Relaxed crystal structures

ScRhSi2 (Pnma), relaxed in PBE:
{"group": "Pnma", "cell": {"a": 6.338, "b": 4.043, "c": 9.56}, "sites": [["Sc", "4c", 0.2399, 0.25, 0.3174], ["Rh", "4c", 0.0836, 0.25, 0.5988], ["Si", "4c", 0.2316, 0.25, 0.0278], ["Si", "4c", 0.456, 0.25, 0.6585]]}

ScRhSi (Pnma), relaxed in PBE:
{"group": "Pnma", "cell": {"a": 6.527, "b": 4.071, "c": 7.271}, "sites": [["Sc", "4c", 0.0087, 0.25, 0.6895], ["Rh", "4c", 0.1562, 0.25, 0.0637], ["Si", "4c", 0.2859, 0.25, 0.386]]}

ScIrSi (Pnma), relaxed in PBE:
{"group": "Pnma", "cell": {"a": 6.484, "b": 4.068, "c": 7.322}, "sites": [["Sc", "4c", 0.0114, 0.25, 0.6857], ["Ir", "4c", 0.1604, 0.25, 0.0606], ["Si", "4c", 0.2886, 0.25, 0.3794]]}

ScOsSi (P-62m), relaxed in PBE:
{"group": "P-62m", "cell": {"a": 6.907, "c": 3.375}, "sites": [["Sc", "3g", 0.5976, 0, 0.5], ["Os", "3f", 0.2545, 0, 0], ["Si", "2c", "1/3", "2/3", 0], ["Si", "1b", 0, 0, 0.5]]}
